Relaxed structures from a DFT study of the Σ77 (8-23)[11-2] symmetric tilt grain boundary in CsCl-type RuAl

They can include metastable forms and reference structures, such as a clean host or a free molecule. Learned potentials proposed many of the starting structures, and made any amorphous part.

One form of the boundary (70 Al and 70 Ru atoms), relaxed in r2SCAN:
140
Lattice="7.3069 0 0 -1.2178 10.6863 0 0 0 24.378" pbc="T T T"
Al 1.038 4.788 0.102
Ru 4.693 1.459 0.281
Al -0.181 8.803 0.423
Ru 3.476 5.475 0.553
Al -0.207 2.158 0.814
Ru 2.251 9.508 0.931
Al 5.926 6.17 1.066
Ru 2.286 2.837 1.229
Al 4.707 10.208 1.436
Ru 1.035 6.855 1.602
Al 4.713 3.553 1.751
Ru 1.022 0.224 1.961
Al 3.489 7.588 2.025
Ru -0.207 4.226 2.379
Al 3.443 0.868 2.468
Ru 5.886 8.2 2.678
Al 2.24 4.835 2.771
Al 0.971 8.996 3.067
Ru 5.884 1.642 3.153
Ru 4.663 5.651 3.255
Al 1.158 2.342 3.37
Ru 3.489 9.648 3.608
Al -0.194 6.25 3.849
Ru 3.578 2.908 3.977
Ru 2.206 6.971 4.131
Al 5.908 10.252 4.074
Al 5.831 3.987 4.76
Ru 2.118 0.521 4.887
Al 4.643 7.661 4.983
Al 4.661 0.822 5.333
Ru 1.066 4.263 5.304
Al 3.429 5.028 5.273
Ru 7.036 1.903 5.424
Ru -0.187 8.287 5.407
Al 2.102 9.122 5.413
Ru 3.879 2.877 6.569
Ru 2.534 6.948 6.573
Al -0.887 10.282 6.68
Al 0.111 6.121 6.811
Ru 3.955 9.445 6.924
Al 1.54 2.182 7.145
Ru 4.955 5.55 7.187
Ru 6.209 1.465 7.596
Al 1.307 8.819 7.771
Al 2.54 4.727 7.858
Ru 6.259 8.101 8.015
Al 3.825 0.722 8.14
Ru 0.114 4.062 8.232
Al 3.872 7.448 8.648
Ru 1.383 0.125 8.79
Al 5.028 3.457 8.826
Ru 1.344 6.685 9.064
Al 5.044 10.057 9.235
Ru 2.62 2.675 9.348
Al 6.213 6.007 9.507
Ru 2.622 9.399 9.733
Al 0.14 2.059 9.871
Ru 3.796 5.334 10.047
Al 0.165 8.668 10.268
Ru 5.05 1.34 10.364
Al 1.356 4.603 10.52
Ru 5.059 7.981 10.792
Al 2.635 0.631 10.954
Ru 6.242 3.966 11.056
Al 2.587 7.289 11.231
Ru -1.05 10.621 11.438
Al 3.823 3.257 11.578
Ru 0.154 6.581 11.747
Al 3.833 9.953 11.93
Ru 1.378 2.563 12.07
Al 5.051 5.898 12.291
Ru 1.396 9.227 12.47
Al 6.27 1.883 12.612
Ru 2.613 5.211 12.742
Al 6.297 8.528 13.003
Ru 3.838 1.178 13.12
Al 0.163 4.516 13.255
Ru 3.803 7.85 13.418
Al 1.383 0.478 13.625
Ru 5.054 3.831 13.791
Al 1.376 7.133 13.94
Al 2.6 3.099 14.214
Ru 5.067 10.462 14.15
Ru 6.296 6.46 14.568
Al 2.646 9.818 14.657
Ru 0.203 2.486 14.867
Al 3.849 5.851 14.96
Al 5.118 1.691 15.256
Ru 0.205 9.044 15.342
Ru 1.426 5.035 15.444
Al 4.931 8.345 15.559
Ru 2.601 1.038 15.797
Al 6.284 4.437 16.038
Ru 2.511 7.778 16.166
Al 0.181 0.434 16.263
Ru 3.883 3.716 16.32
Al 0.258 6.699 16.949
Ru 3.971 10.166 17.076
Al 1.446 3.026 17.172
Al 2.66 5.658 17.462
Ru 5.023 6.423 17.493
Al 1.428 9.864 17.522
Al 3.987 1.565 17.602
Ru 6.276 2.399 17.596
Ru -0.947 8.783 17.613
Ru 3.555 3.738 18.762
Ru 2.21 7.809 18.758
Al 6.976 0.404 18.869
Al 5.978 4.566 19
Ru 2.135 1.241 19.113
Al 4.549 8.504 19.334
Ru 1.134 5.136 19.376
Ru -0.12 9.222 19.785
Al 4.782 1.867 19.96
Al 3.549 5.959 20.047
Ru -0.17 2.585 20.204
Al 2.264 9.964 20.329
Ru 5.975 6.624 20.421
Al 2.217 3.238 20.837
Al 1.061 7.229 21.015
Ru 4.706 10.561 20.979
Ru 4.745 4.002 21.253
Al 1.045 0.629 21.424
Ru 3.469 8.011 21.537
Al -0.124 4.679 21.696
Ru 3.467 1.287 21.922
Al 5.95 8.628 22.06
Ru 2.293 5.352 22.236
Al 5.924 2.019 22.457
Ru 1.039 9.346 22.553
Al 4.733 6.084 22.709
Ru 1.03 2.705 22.981
Al 3.454 10.055 23.143
Ru -0.153 6.721 23.245
Al 3.502 3.397 23.42
Ru 7.139 0.065 23.627
Al 2.266 7.429 23.767
Ru 5.935 4.106 23.936
Al 2.256 0.733 24.119
Ru 4.711 8.124 24.259

One form of the boundary (70 Al and 70 Ru atoms), relaxed in r2SCAN:
140
Lattice="7.3069 0 0 -1.2178 10.6863 0 0 0 24.4242" pbc="T T T"
Al 1.829 2.704 0.049
Ru 4.294 10.082 0.206
Al 0.582 6.708 0.456
Ru 4.247 3.396 0.597
Al 0.589 0.079 0.788
Ru 3.012 7.422 0.906
Al 6.661 4.104 1.056
Ru 3.037 0.773 1.25
Al 5.487 8.086 1.417
Ru 1.791 4.739 1.629
Al 5.452 1.456 1.799
Al 4.215 5.52 2.04
Ru 0.607 8.821 1.973
Ru 0.591 2.222 2.263
Al 3.14 9.546 2.309
Al 3.042 2.775 2.843
Ru 6.615 6.055 2.783
Ru 5.495 10.146 3.022
Al 1.758 6.777 3.071
Ru 5.433 3.635 3.331
Al 1.81 0.387 3.392
Ru 4.228 7.583 3.616
Al 0.633 4.156 4.005
Ru 4.244 0.801 4.082
Al -0.656 8.139 4.128
Al 6.656 1.615 4.239
Ru 3.081 4.877 4.251
Ru 1.771 9.055 4.354
Ru 1.721 2.217 5.499
Al 4.266 2.915 5.499
Al 5.384 5.691 5.499
Ru 0.559 6.27 5.499
Al 2.88 7.032 5.499
Al 4.257 9.6 5.499
Ru -0.598 10.319 5.499
Ru 1.771 9.055 6.645
Ru 3.081 4.877 6.748
Al 6.656 1.615 6.76
Ru 4.244 0.801 6.917
Al -0.656 8.139 6.871
Al 0.633 4.156 6.994
Ru 4.228 7.583 7.383
Al 1.81 0.387 7.607
Ru 5.433 3.635 7.668
Al 1.758 6.777 7.928
Ru 5.495 10.146 7.977
Al 3.042 2.775 8.156
Ru 6.615 6.055 8.216
Ru 0.591 2.222 8.736
Al 3.14 9.546 8.69
Al 4.215 5.52 8.959
Ru 0.607 8.821 9.026
Al 5.452 1.456 9.2
Ru 1.791 4.739 9.37
Al 5.487 8.086 9.582
Ru 3.037 0.773 9.748
Al 6.661 4.104 9.943
Ru 3.012 7.422 10.093
Al 0.589 0.079 10.211
Ru 4.247 3.396 10.402
Al 0.582 6.708 10.543
Ru 4.294 10.082 10.793
Al 1.829 2.704 10.95
Ru 5.479 6.036 11.102
Al 1.83 9.364 11.268
Ru 6.683 2.01 11.442
Al 3.045 5.343 11.606
Ru -0.594 8.676 11.769
Al 4.259 1.323 11.943
Ru 0.61 4.651 12.109
Al 4.26 7.983 12.262
Ru 1.795 0.605 12.418
Al 5.507 3.978 12.668
Ru 1.842 7.29 12.809
Al 5.5 10.608 13.001
Ru 3.077 3.264 13.118
Al -0.572 6.582 13.268
Ru 3.052 9.913 13.463
Al 0.602 2.6 13.629
Ru 4.298 5.947 13.841
Al 0.637 9.23 14.011
Ru 5.482 1.866 14.185
Al 1.874 5.166 14.253
Al 2.949 1.14 14.521
Ru 5.498 8.465 14.476
Ru -0.526 4.631 14.995
Al 3.047 7.911 15.055
Ru 0.595 0.54 15.234
Al 4.331 3.91 15.284
Ru 0.656 7.052 15.543
Al 4.279 10.299 15.604
Ru 1.861 3.103 15.828
Al 5.456 6.53 16.217
Al 6.745 2.547 16.34
Ru 1.845 9.885 16.294
Ru 3.008 5.81 16.463
Al -0.567 9.071 16.451
Ru 4.318 1.631 16.567
Ru 6.687 0.367 17.712
Al 1.832 1.086 17.712
Al 3.209 3.654 17.712
Ru 5.53 4.417 17.712
Al 0.705 4.996 17.712
Al 1.823 7.771 17.712
Ru 4.368 8.469 17.712
Ru 4.318 1.631 18.857
Ru 3.008 5.81 18.96
Al -0.567 9.071 18.973
Al 6.745 2.547 19.083
Ru 1.845 9.885 19.129
Al 5.456 6.53 19.206
Ru 1.861 3.103 19.595
Al 4.279 10.299 19.819
Ru 0.656 7.052 19.88
Al 4.331 3.91 20.14
Ru 0.595 0.54 20.189
Ru -0.526 4.631 20.428
Al 3.047 7.911 20.368
Al 2.949 1.14 20.902
Ru 5.498 8.465 20.948
Ru 5.482 1.866 21.238
Al 1.874 5.166 21.171
Al 0.637 9.23 21.412
Ru 4.298 5.947 21.582
Al 0.602 2.6 21.794
Ru 3.052 9.913 21.961
Al -0.572 6.582 22.155
Ru 3.077 3.264 22.305
Al 5.5 10.608 22.423
Ru 1.842 7.29 22.615
Al 5.507 3.978 22.755
Ru 1.795 0.605 23.005
Al 4.26 7.983 23.162
Ru 0.61 4.651 23.315
Al 4.259 1.323 23.48
Ru -0.594 8.676 23.654
Al 3.045 5.343 23.818
Ru 6.683 2.01 23.981
Al 1.83 9.364 24.155
Ru 5.479 6.036 24.321

One form of the boundary (70 Al and 70 Ru atoms), relaxed in r2SCAN:
140
Lattice="7.3069 0 0 -1.2178 10.6863 0 0 0 24.4282" pbc="T T T"
Al 0.638 4.695 0.12
Ru 4.302 1.36 0.27
Al -0.563 8.693 0.407
Ru 3.078 5.375 0.609
Al 6.715 2.051 0.796
Ru 1.856 9.382 0.935
Al 5.508 6.062 1.111
Ru 1.88 2.755 1.252
Al 4.308 10.109 1.422
Ru 0.63 6.75 1.659
Al 4.286 3.426 1.824
Ru 0.622 0.087 1.962
Al 3.041 7.447 2.142
Ru 6.706 4.152 2.326
Al 3.069 0.794 2.42
Ru 5.516 8.139 2.617
Al 1.823 4.767 2.855
Ru 5.508 1.488 3.042
Al 0.612 8.848 3.116
Al 0.655 2.237 3.335
Ru 4.244 5.537 3.337
Ru 3.094 9.568 3.6
Al -0.629 6.143 3.928
Ru 3.04 2.762 4.076
Al 5.474 10.184 4.195
Ru 1.791 6.839 4.409
Al 5.437 3.675 4.462
Ru 1.766 0.348 4.65
Al 4.389 7.652 4.768
Al 4.312 0.851 5.248
Ru 0.56 4.101 5.242
Al 3.036 4.781 5.388
Ru -0.57 8.246 5.401
Al 1.801 9.094 5.488
Ru 6.782 1.789 5.568
Ru 5.225 5.699 6.594
Ru 2.895 7.013 6.65
Ru 4.452 2.967 6.714
Al 0.414 6.207 6.749
Ru 4.116 9.527 6.737
Al -0.679 10.355 6.714
Al 1.961 2.305 6.775
Ru 6.653 1.619 7.894
Al 1.719 8.962 7.932
Al 3.006 4.807 8.009
Ru -0.674 8.192 8.022
Al 4.201 0.779 8.159
Ru 0.507 4.089 8.187
Al 4.285 7.572 8.659
Ru 1.717 0.262 8.791
Al 5.417 3.612 8.973
Ru 1.741 6.771 9.03
Al 5.406 10.083 9.239
Ru 3.009 2.741 9.319
Al -0.67 6.102 9.527
Ru 3.015 9.508 9.823
Al 0.608 2.195 10.04
Ru 4.197 5.469 10.112
Al 0.539 8.766 10.306
Ru 5.449 1.42 10.372
Al 1.762 4.707 10.559
Ru 5.445 8.062 10.814
Al 3.002 0.748 10.988
Ru 6.651 4.09 11.109
Al 2.968 7.386 11.28
Ru 0.554 0.033 11.455
Al 4.23 3.364 11.607
Ru 0.568 6.681 11.787
Al 4.24 10.045 11.997
Ru 1.812 2.693 12.161
Al 5.451 5.991 12.334
Ru 1.787 9.326 12.484
Al 6.652 1.994 12.621
Ru 3.011 5.311 12.823
Al -0.626 8.635 13.01
Ru 4.233 1.304 13.15
Al 0.581 4.624 13.325
Ru 4.209 7.931 13.466
Al 1.781 0.577 13.636
Ru 5.459 3.936 13.873
Al 1.803 7.261 14.038
Ru 5.467 10.599 14.176
Al 3.048 3.239 14.356
Ru -0.617 6.535 14.54
Al 3.02 9.892 14.634
Ru 0.573 2.548 14.832
Al 4.267 5.919 15.069
Al 5.477 1.839 15.33
Ru 0.581 9.199 15.256
Al 5.434 8.449 15.549
Ru 1.845 5.149 15.551
Ru 2.995 1.119 15.814
Al 6.718 4.543 16.143
Ru 3.049 7.924 16.29
Al 0.615 0.502 16.409
Ru 4.299 3.848 16.623
Al 0.652 7.011 16.676
Ru 4.323 10.338 16.864
Al 1.7 3.034 16.982
Ru 5.529 6.585 17.456
Al 1.777 9.835 17.462
Ru 6.659 2.44 17.615
Al 3.053 5.905 17.602
Al 4.288 1.592 17.702
Ru -0.693 8.897 17.782
Ru 0.864 4.987 18.808
Al 6.768 0.332 18.928
Ru 3.194 3.673 18.864
Ru 1.637 7.72 18.928
Ru 1.973 1.159 18.951
Al 5.675 4.479 18.963
Al 4.128 8.382 18.989
Al 4.37 1.724 20.146
Ru -0.564 9.068 20.108
Ru 6.763 2.494 20.236
Al 3.083 5.879 20.223
Ru 5.582 6.597 20.401
Al 1.888 9.908 20.373
Al 1.805 3.114 20.873
Ru 4.372 10.424 21.005
Ru 4.348 3.915 21.244
Al 0.672 7.074 21.187
Al 0.683 0.603 21.453
Ru 3.08 7.945 21.533
Al 6.759 4.585 21.741
Ru 3.074 1.178 22.037
Ru 1.893 5.217 22.326
Al 5.481 8.491 22.254
Al 5.55 1.92 22.52
Ru 0.64 9.267 22.586
Al 4.327 5.98 22.773
Ru 0.645 2.624 23.028
Al 3.087 9.938 23.202
Ru -0.562 6.596 23.323
Al 3.121 3.3 23.494
Ru 5.535 10.653 23.669
Al 1.859 7.322 23.821
Ru 5.521 4.005 24.001
Al 1.849 0.641 24.211
Ru 4.277 7.993 24.375

The cleaved cell (70 Al and 70 Ru atoms, net moment 8.9 μB), relaxed in r2SCAN:
140
Lattice="7.3069 0 0 -1.2178 10.6863 0 0 0 37.4242" pbc="T T F"
Al 2.834 7.059 6.945
Ru -0.364 10.478 7.088
Al 4.058 2.964 7.266
Ru 0.466 6.299 7.494
Al 4.26 9.693 7.524
Ru 1.748 2.089 7.65
Al 5.311 5.58 7.797
Ru 1.722 9.055 7.897
Al 6.586 1.561 8.194
Ru 2.925 4.92 8.175
Ru 4.173 0.86 8.549
Al -0.636 8.343 8.511
Al 0.623 4.091 8.794
Ru 4.281 7.578 8.884
Ru 5.469 3.543 9.229
Al 1.835 0.206 9.335
Al 1.887 6.92 9.537
Ru 5.476 10.21 9.641
Al 3.026 2.845 9.855
Ru -0.573 6.166 9.877
Al 3.046 9.495 10.153
Ru 0.579 2.139 10.342
Al 4.235 5.472 10.433
Ru 0.616 8.789 10.691
Al 5.452 1.464 10.801
Ru 1.824 4.794 10.995
Al 5.493 8.116 11.161
Ru 3.073 0.763 11.39
Al 6.703 4.092 11.486
Ru 3.072 7.419 11.686
Al 0.597 0.061 11.857
Ru 4.281 3.412 12.027
Al 0.627 6.725 12.203
Ru 4.269 10.067 12.343
Al 1.838 2.715 12.522
Ru 5.489 6.024 12.649
Al 1.845 9.344 12.883
Ru 6.696 2.022 13.048
Al 3.065 5.349 13.215
Ru -0.591 8.675 13.384
Al 4.287 1.314 13.559
Ru 0.618 4.639 13.701
Al 4.277 7.981 13.858
Ru 1.811 0.615 14.02
Al 5.523 3.994 14.282
Ru 1.858 7.286 14.431
Al 5.497 10.601 14.575
Ru 3.092 3.255 14.719
Al -0.574 6.573 14.838
Ru 3.063 9.913 15.074
Al 0.612 2.603 15.233
Ru 4.309 5.952 15.45
Al 0.644 9.232 15.613
Ru 5.49 1.861 15.798
Al 1.888 5.156 15.839
Al 2.953 1.136 16.137
Ru 5.506 8.458 16.074
Ru -0.508 4.653 16.61
Al 3.052 7.91 16.667
Ru 0.592 0.537 16.825
Al 4.34 3.916 16.887
Ru 0.653 7.032 17.139
Al 4.282 10.289 17.216
Ru 1.87 3.108 17.424
Al 5.443 6.533 17.837
Al 6.767 2.555 17.95
Ru 1.847 9.876 17.902
Ru 2.998 5.805 18.063
Al -0.566 9.068 18.052
Ru 4.338 1.644 18.167
Ru 6.689 0.365 19.312
Al 1.832 1.085 19.298
Al 3.206 3.648 19.32
Ru 5.529 4.411 19.313
Al 1.82 7.764 19.319
Ru 4.363 8.457 19.313
Al 0.706 4.996 19.415
Ru 4.3 1.611 20.462
Ru 3.017 5.806 20.568
Al -0.567 9.077 20.577
Al 6.733 2.526 20.691
Ru 1.847 9.888 20.739
Al 5.472 6.527 20.808
Ru 1.859 3.089 21.204
Al 4.291 10.295 21.423
Ru 0.662 7.062 21.482
Al 4.327 3.893 21.748
Ru 0.604 0.538 21.803
Ru -0.525 4.612 22.022
Al 3.05 7.911 21.972
Al 2.951 1.137 22.531
Ru 5.504 8.457 22.552
Ru 5.484 1.857 22.849
Al 1.867 5.157 22.78
Al 0.64 9.235 23.029
Ru 4.302 5.942 23.178
Al 0.603 2.603 23.407
Ru 3.06 9.91 23.568
Al -0.557 6.57 23.74
Ru 3.078 3.258 23.924
Al 5.505 10.602 24.03
Ru 1.85 7.284 24.223
Al 5.524 3.976 24.343
Ru 1.789 0.614 24.641
Al 4.264 7.976 24.764
Ru 0.616 4.642 24.95
Al 4.254 1.307 25.09
Ru -0.599 8.673 25.256
Al 3.058 5.343 25.403
Ru 6.69 2.009 25.588
Al 1.824 9.355 25.749
Ru 5.512 6.036 25.896
Al 1.816 2.712 26.132
Ru 4.285 10.077 26.234
Al 0.596 6.715 26.473
Ru 4.264 3.386 26.591
Al 0.563 0.053 26.848
Ru 3.024 7.408 26.937
Al 6.689 4.079 27.15
Ru 3.008 0.759 27.292
Al 5.476 8.122 27.447
Ru 1.858 4.778 27.688
Al 5.445 1.476 27.79
Al 4.301 5.507 27.964
Ru 0.607 8.809 27.98
Al 3.064 9.502 28.285
Ru 0.591 2.149 28.392
Ru -0.697 6.151 28.749
Al 3.037 2.773 28.814
Al 1.692 6.854 29.107
Ru 5.381 10.171 29.097
Al 1.706 0.166 29.439
Ru 5.354 3.623 29.395
Ru 4.08 7.523 29.661
Al 0.568 4.246 29.762
Ru 4.16 0.717 29.96
Ru 3.269 5.057 30.117
Al -0.668 8.267 30.062
Al 6.46 1.635 30.337
Ru 2.07 9.048 30.479

The cleaved cell (70 Al and 70 Ru atoms, net moment 7.1 μB), relaxed in r2SCAN:
140
Lattice="7.3069 0 0 -1.2178 10.6863 0 0 0 37.4242" pbc="T T F"
Al 6.498 1.654 6.588
Ru 3.286 5.068 6.738
Al -0.818 8.234 6.913
Ru 4.125 0.896 7.144
Al 0.622 4.291 7.181
Ru 4.18 7.36 7.295
Al 1.657 0.169 7.436
Ru 5.385 3.644 7.547
Al 1.715 6.832 7.846
Ru 5.358 10.2 7.813
Al 3.031 2.947 8.178
Ru -0.691 6.136 8.207
Al 3.059 9.361 8.432
Ru 0.637 2.172 8.524
Ru 0.597 8.818 8.877
Al 4.272 5.476 8.984
Al 5.551 1.525 9.19
Ru 1.824 4.803 9.313
Ru 3.086 0.754 9.509
Al 5.462 8.118 9.496
Al 6.703 4.081 9.801
Ru 3.018 7.412 9.989
Al 0.573 0.064 10.062
Ru 4.281 3.389 10.364
Al 0.595 6.744 10.469
Ru 4.263 10.074 10.625
Al 1.843 2.7 10.793
Ru 5.517 6.034 11.039
Al 1.836 9.362 11.132
Ru 6.721 2.019 11.359
Al 3.07 5.359 11.542
Ru -0.591 8.686 11.666
Al 4.273 1.293 11.821
Ru 0.631 4.644 11.992
Al 4.271 7.992 12.141
Ru 1.812 0.612 12.257
Al 5.542 3.986 12.6
Ru 1.857 7.301 12.708
Al 5.502 10.6 12.857
Ru 3.098 3.255 13.001
Al -0.542 6.577 13.181
Ru 3.065 9.912 13.341
Al 0.627 2.606 13.53
Ru 4.315 5.958 13.749
Al 0.648 9.245 13.889
Ru 5.497 1.856 14.074
Al 1.886 5.161 14.15
Al 2.956 1.134 14.385
Ru 5.514 8.464 14.355
Ru -0.509 4.62 14.909
Al 3.059 7.919 14.954
Ru 0.609 0.538 15.106
Al 4.341 3.904 15.174
Ru 0.674 7.067 15.438
Al 4.297 10.298 15.486
Ru 1.875 3.09 15.724
Al 5.484 6.534 16.114
Al 6.751 2.53 16.233
Ru 1.856 9.892 16.182
Al -0.559 9.08 16.336
Ru 4.314 1.62 16.448
Ru 3.032 5.81 16.357
Al 0.719 4.995 17.523
Ru 6.697 0.364 17.598
Al 1.838 1.086 17.618
Al 3.221 3.652 17.604
Ru 5.541 4.414 17.608
Al 1.833 7.769 17.602
Ru 4.378 8.465 17.593
Ru 4.341 1.639 18.743
Ru 3.007 5.807 18.86
Al -0.552 9.072 18.862
Al 6.77 2.547 18.974
Ru 1.862 9.882 19.018
Al 5.456 6.538 19.082
Ru 1.877 3.11 19.494
Al 4.298 10.298 19.705
Ru 0.667 7.038 19.781
Al 4.345 3.911 20.033
Ru 0.608 0.538 20.091
Ru -0.505 4.649 20.311
Al 3.064 7.916 20.253
Al 2.964 1.141 20.786
Ru 5.518 8.461 20.843
Ru 5.495 1.863 21.125
Al 1.892 5.158 21.078
Al 0.656 9.236 21.303
Ru 4.315 5.953 21.465
Al 0.619 2.601 21.685
Ru 3.073 9.916 21.846
Al -0.565 6.573 22.074
Ru 3.095 3.257 22.203
Al 5.513 10.611 22.33
Ru 1.863 7.291 22.49
Al 5.532 3.991 22.631
Ru 1.82 0.616 22.905
Al 4.284 7.979 23.059
Ru 0.627 4.639 23.218
Al 4.29 1.318 23.367
Ru -0.579 8.681 23.532
Al 3.068 5.346 23.701
Ru 6.704 2.025 23.875
Al 1.857 9.354 24.042
Ru 5.484 6.017 24.244
Al 1.841 2.715 24.405
Ru 4.292 10.074 24.547
Al 0.624 6.724 24.717
Ru 4.291 3.413 24.892
Al 0.61 0.068 25.075
Ru 3.07 7.408 25.229
Al 6.714 4.096 25.434
Ru 3.077 0.78 25.548
Al 5.497 8.112 25.744
Ru 1.836 4.795 25.926
Al 5.47 1.456 26.119
Ru 0.634 8.791 26.242
Al 4.24 5.48 26.495
Ru 0.592 2.148 26.601
Al 3.085 9.514 26.684
Ru -0.608 6.171 26.962
Al 3.028 2.866 27.084
Ru 5.478 10.194 27.274
Al 1.832 6.888 27.401
Al 1.813 0.175 27.606
Ru 5.47 3.546 27.679
Ru 4.24 7.599 28.014
Al 0.626 4.127 28.152
Ru 4.152 0.851 28.372
Al -0.644 8.262 28.408
Al 6.579 1.58 28.735
Ru 2.947 4.969 28.788
Ru 1.865 9.067 28.997
Al 5.446 5.639 29.079
Ru 1.801 2.032 29.282
Al 4.348 9.725 29.428
Ru 0.601 6.359 29.571
Al 4.093 3.004 29.651
Ru -0.43 10.444 29.847
Al 2.939 7.099 30.074
Ru 0.427 8.403 30.836
